Relaxed structures: Fm-3m NaCl(100) on I4/m Ga2Te5(101)

8 cells of NaCl(100) on 3 of Ga2Te5(101), with [01-1] along [010]; the film is strained by +2.1% and +0.8% in the plane and −0.4% along its normal. The learned potential PET-MAD placed the film on the substrate, for up to three pairs of terminations. DFT then relaxed up to 6 Å on each side of the interface, with the rest of the substrate held and the rest of the film rigid, and the same atoms of each slab alone.

The interface (56 Cl, 30 Ga, 56 Na and 75 Te atoms), relaxed in r2SCAN+rVV10:
217
Lattice="-4.8492 6.383 0 -10.1782 -12.766 0 0 0 57.6" pbc="T T F"
Te -13.353 -8.279 6.633
Te -6.728 -8.279 6.633
Te -4.951 -1.896 6.633
Te -10.257 -10.968 7.629
Te -8.481 -4.585 7.629
Te -6.705 1.798 7.629
Ga -12.717 -3.626 8.071
Ga -6.092 -3.626 8.071
Ga -4.316 2.756 8.071
Te -11.17 -8.199 8.431
Te -9.393 -1.816 8.431
Te -2.768 -1.816 8.431
Te -11.7 -5.432 9.661
Te -5.074 -5.432 9.661
Te -3.298 0.951 9.661
Ga -14.313 -5.763 9.889
Ga -7.688 -5.763 9.889
Ga -5.911 0.62 9.889
Te -8.493 -8.209 10.3
Te -6.717 -1.825 10.3
Te -4.94 4.558 10.3
Te -10.42 -11.085 12.13
Te -8.644 -4.702 12.13
Te -6.867 1.681 12.13
Ga -9.459 -7.186 12.547
Ga -7.682 -0.803 12.547
Ga -1.057 -0.803 12.547
Te -12.07 -7.457 12.885
Te -10.293 -1.074 12.885
Te -3.668 -1.074 12.885
Te -12.771 -4.669 13.85
Te -6.146 -4.669 13.85
Te -4.369 1.714 13.85
Te -8.624 -8.264 14.816
Te -6.847 -1.881 14.816
Te -5.071 4.502 14.816
Ga -11.235 -8.535 15.153
Ga -9.459 -2.152 15.153
Ga -2.833 -2.152 15.153
Te -10.273 -4.636 15.57
Te -8.497 1.747 15.57
Te -1.871 1.747 15.57
Te -12.196 -7.401 17.343
Te -10.42 -1.018 17.343
Te -3.795 -1.018 17.343
Ga -11.235 -3.502 17.76
Ga -4.609 -3.502 17.76
Ga -2.833 2.881 17.76
Te -8.997 -10.156 18.097
Te -7.221 -3.773 18.097
Te -5.444 2.61 18.097
Te -9.698 -7.368 19.063
Te -7.922 -0.985 19.063
Te -1.297 -0.985 19.063
Te -10.4 -4.58 20.028
Te -3.774 -4.58 20.028
Te -1.998 1.803 20.028
Ga -13.011 -4.851 20.366
Ga -6.386 -4.851 20.366
Ga -4.609 1.532 20.366
Te -13.826 -7.335 20.782
Te -7.2 -7.335 20.782
Te -5.424 -0.952 20.782
Te -9.123 -10.1 22.556
Te -7.347 -3.717 22.556
Te -5.571 2.666 22.556
Ga -14.787 -6.201 22.972
Ga -8.162 -6.201 22.972
Ga -6.386 0.182 22.972
Te -10.773 -6.472 23.31
Te -8.997 -0.089 23.31
Te -2.371 -0.089 23.31
Te -11.475 -3.684 24.275
Te -4.849 -3.684 24.275
Te -3.073 2.699 24.275
Te -13.953 -7.279 25.241
Te -7.327 -7.279 25.241
Te -5.551 -0.896 25.241
Ga -9.938 -7.55 25.578
Ga -8.162 -1.167 25.578
Ga -1.536 -1.167 25.578
Te -10.753 -10.034 25.995
Te -8.977 -3.651 25.995
Te -7.2 2.732 25.995
Te -10.977 -6.482 27.755
Te -9.183 -0.104 27.775
Te -2.509 -0.134 27.808
Ga -11.687 -8.941 28.237
Ga -9.908 -2.561 28.236
Ga -3.301 -2.581 28.244
Te -7.685 -9.293 28.413
Te -5.924 -2.916 28.432
Te -4.138 3.496 28.428
Te -8.252 -6.543 29.631
Te -14.853 -6.51 29.713
Te -6.492 -0.128 29.652
Ga -11.5 -4.668 30.032
Ga -3.128 1.697 30.002
Ga -4.934 -4.698 30.055
Te -10.925 -10.124 30.516
Te -9.111 -3.75 30.497
Te -7.385 2.617 30.522
Te -6.041 -6.572 31.349
Te -4.242 -0.124 31.346
Te -12.579 -6.502 31.377
Cl -7.347 -9.094 34.22
Cl -9.803 -5.921 34.223
Cl -6.591 -3.497 34.25
Cl -10.539 -11.536 34.271
Na -10.143 -8.731 34.316
Cl -12.936 -8.401 34.348
Na -9.398 -3.127 34.304
Cl -8.983 -0.342 34.316
Cl -5.901 2.052 34.332
Na -7.019 -6.274 34.387
Na -12.601 -5.486 34.404
Na -3.818 -3.957 34.403
Na -6.221 -0.73 34.387
Na -3.135 1.607 34.408
Na -5.507 4.82 34.391
Cl -3.409 -1.218 34.465
Na -10.508 -11.521 37.077
Na -7.34 -9.117 37.055
Cl -10.122 -8.726 37.082
Na -12.914 -8.341 37.104
Cl -6.987 -6.325 37.1
Na -9.778 -5.935 37.057
Cl -12.561 -5.529 37.109
Cl -3.84 -3.96 37.134
Na -6.616 -3.528 37.068
Cl -9.41 -3.148 37.075
Cl -6.251 -0.75 37.124
Na -9.036 -0.359 37.093
Cl -3.107 1.635 37.135
Na -5.895 2.047 37.099
Cl -5.51 4.837 37.133
Na -3.456 -1.164 37.157
Cl -10.494 -11.522 39.877
Cl -7.344 -9.128 39.877
Na -10.131 -8.729 39.877
Cl -12.919 -8.331 39.877
Na -6.981 -6.336 39.877
Cl -9.768 -5.937 39.877
Na -12.556 -5.538 39.877
Na -3.83 -3.942 39.877
Cl -6.618 -3.543 39.877
Na -9.405 -3.144 39.877
Cl -3.467 -1.15 39.877
Na -6.255 -0.751 39.877
Cl -9.042 -0.352 39.877
Na -3.104 1.643 39.877
Cl -5.891 2.042 39.877
Na -5.528 4.834 39.877
Na -10.494 -11.522 42.643
Na -7.344 -9.128 42.643
Cl -10.131 -8.729 42.643
Na -12.919 -8.331 42.643
Cl -6.981 -6.336 42.643
Na -9.768 -5.937 42.643
Cl -12.556 -5.538 42.643
Cl -3.83 -3.942 42.643
Na -6.618 -3.543 42.643
Cl -9.405 -3.144 42.643
Na -3.467 -1.15 42.643
Cl -6.255 -0.751 42.643
Na -9.042 -0.352 42.643
Cl -3.104 1.643 42.643
Na -5.891 2.042 42.643
Cl -5.528 4.834 42.643
Cl -10.494 -11.522 45.409
Cl -7.344 -9.128 45.409
Na -10.131 -8.729 45.409
Cl -12.919 -8.331 45.409
Na -6.981 -6.336 45.409
Cl -9.768 -5.937 45.409
Na -12.556 -5.538 45.409
Na -3.83 -3.942 45.409
Cl -6.618 -3.543 45.409
Na -9.405 -3.144 45.409
Cl -3.467 -1.15 45.409
Na -6.255 -0.751 45.409
Cl -9.042 -0.352 45.409
Na -3.104 1.643 45.409
Cl -5.891 2.042 45.409
Na -5.528 4.834 45.409
Na -10.481 -11.516 48.193
Na -7.33 -9.122 48.193
Cl -10.129 -8.73 48.163
Na -12.906 -8.324 48.193
Cl -6.978 -6.337 48.163
Na -9.755 -5.931 48.193
Cl -12.554 -5.539 48.163
Cl -3.828 -3.943 48.163
Na -6.604 -3.537 48.193
Cl -9.403 -3.145 48.163
Na -3.453 -1.143 48.193
Cl -6.252 -0.752 48.163
Na -9.029 -0.345 48.193
Cl -3.102 1.642 48.163
Na -5.878 2.048 48.193
Cl -5.526 4.834 48.163
Na -10.126 -8.729 50.889
Na -6.975 -6.335 50.889
Na -12.55 -5.537 50.889
Na -3.824 -3.941 50.889
Na -9.399 -3.143 50.889
Na -6.249 -0.75 50.889
Na -3.098 1.644 50.889
Na -5.523 4.835 50.889
Cl -10.49 -11.524 50.991
Cl -7.339 -9.13 50.991
Cl -12.914 -8.332 50.991
Cl -9.764 -5.938 50.991
Cl -6.613 -3.545 50.991
Cl -3.462 -1.151 50.991
Cl -9.038 -0.353 50.991
Cl -5.887 2.04 50.991

The strained slab of Fm-3m NaCl(100) alone (56 Cl and 56 Na atoms), relaxed in r2SCAN+rVV10:
112
Lattice="-4.8492 6.383 0 -10.1782 -12.766 0 0 0 30.24" pbc="T T F"
Cl -10.491 -11.522 6.777
Cl -7.341 -9.128 6.773
Cl -12.917 -8.332 6.774
Cl -9.765 -5.937 6.777
Cl -6.614 -3.544 6.776
Cl -3.463 -1.148 6.778
Cl -9.039 -0.352 6.774
Cl -5.889 2.04 6.776
Na -10.131 -8.73 6.878
Na -6.98 -6.336 6.878
Na -12.548 -5.536 6.879
Na -3.824 -3.937 6.879
Na -9.403 -3.144 6.88
Na -6.251 -0.753 6.878
Na -3.099 1.644 6.879
Na -5.526 4.834 6.882
Na -10.489 -11.521 9.563
Na -7.347 -9.132 9.561
Cl -10.131 -8.73 9.595
Na -12.917 -8.33 9.562
Cl -6.979 -6.338 9.599
Na -9.761 -5.934 9.563
Cl -12.556 -5.539 9.598
Cl -3.83 -3.941 9.599
Na -6.617 -3.547 9.564
Cl -9.407 -3.146 9.597
Na -3.465 -1.143 9.565
Cl -6.257 -0.752 9.6
Na -9.04 -0.351 9.563
Cl -3.105 1.643 9.6
Na -5.892 2.043 9.563
Cl -5.529 4.834 9.599
Cl -10.496 -11.522 12.353
Cl -7.346 -9.128 12.353
Na -10.133 -8.729 12.353
Cl -12.921 -8.33 12.353
Na -6.982 -6.336 12.353
Cl -9.77 -5.937 12.353
Na -12.558 -5.538 12.353
Na -3.832 -3.942 12.353
Cl -6.619 -3.543 12.353
Na -9.407 -3.144 12.353
Cl -3.469 -1.149 12.353
Na -6.256 -0.75 12.353
Cl -9.044 -0.352 12.353
Na -3.106 1.643 12.353
Cl -5.893 2.042 12.353
Na -5.53 4.835 12.353
Na -10.496 -11.522 15.119
Na -7.346 -9.128 15.119
Cl -10.133 -8.729 15.119
Na -12.921 -8.33 15.119
Cl -6.982 -6.336 15.119
Na -9.77 -5.937 15.119
Cl -12.558 -5.538 15.119
Cl -3.832 -3.942 15.119
Na -6.619 -3.543 15.119
Cl -9.407 -3.144 15.119
Na -3.469 -1.149 15.119
Cl -6.256 -0.75 15.119
Na -9.044 -0.352 15.119
Cl -3.106 1.643 15.119
Na -5.893 2.042 15.119
Cl -5.53 4.835 15.119
Cl -10.496 -11.522 17.885
Cl -7.346 -9.128 17.885
Na -10.133 -8.729 17.885
Cl -12.921 -8.33 17.885
Na -6.982 -6.336 17.885
Cl -9.77 -5.937 17.885
Na -12.558 -5.538 17.885
Na -3.832 -3.942 17.885
Cl -6.619 -3.543 17.885
Na -9.407 -3.144 17.885
Cl -3.469 -1.149 17.885
Na -6.256 -0.75 17.885
Cl -9.044 -0.352 17.885
Na -3.106 1.643 17.885
Cl -5.893 2.042 17.885
Na -5.53 4.835 17.885
Cl -10.131 -8.73 20.639
Cl -6.98 -6.337 20.639
Cl -12.556 -5.539 20.639
Cl -3.829 -3.943 20.639
Cl -9.405 -3.145 20.639
Cl -6.254 -0.751 20.639
Cl -3.103 1.642 20.639
Cl -5.528 4.834 20.639
Na -10.483 -11.515 20.669
Na -7.332 -9.122 20.669
Na -12.907 -8.324 20.669
Na -9.757 -5.93 20.669
Na -6.606 -3.537 20.669
Na -3.455 -1.143 20.669
Na -9.03 -0.345 20.669
Na -5.88 2.048 20.669
Na -10.127 -8.728 23.364
Na -6.977 -6.335 23.364
Na -12.552 -5.537 23.364
Na -3.826 -3.941 23.364
Na -9.401 -3.143 23.364
Na -6.251 -0.75 23.364
Na -3.1 1.644 23.364
Na -5.524 4.836 23.364
Cl -10.492 -11.523 23.467
Cl -7.341 -9.13 23.467
Cl -12.916 -8.332 23.467
Cl -9.766 -5.938 23.467
Cl -6.615 -3.545 23.467
Cl -3.464 -1.151 23.467
Cl -9.039 -0.353 23.467
Cl -5.889 2.041 23.467
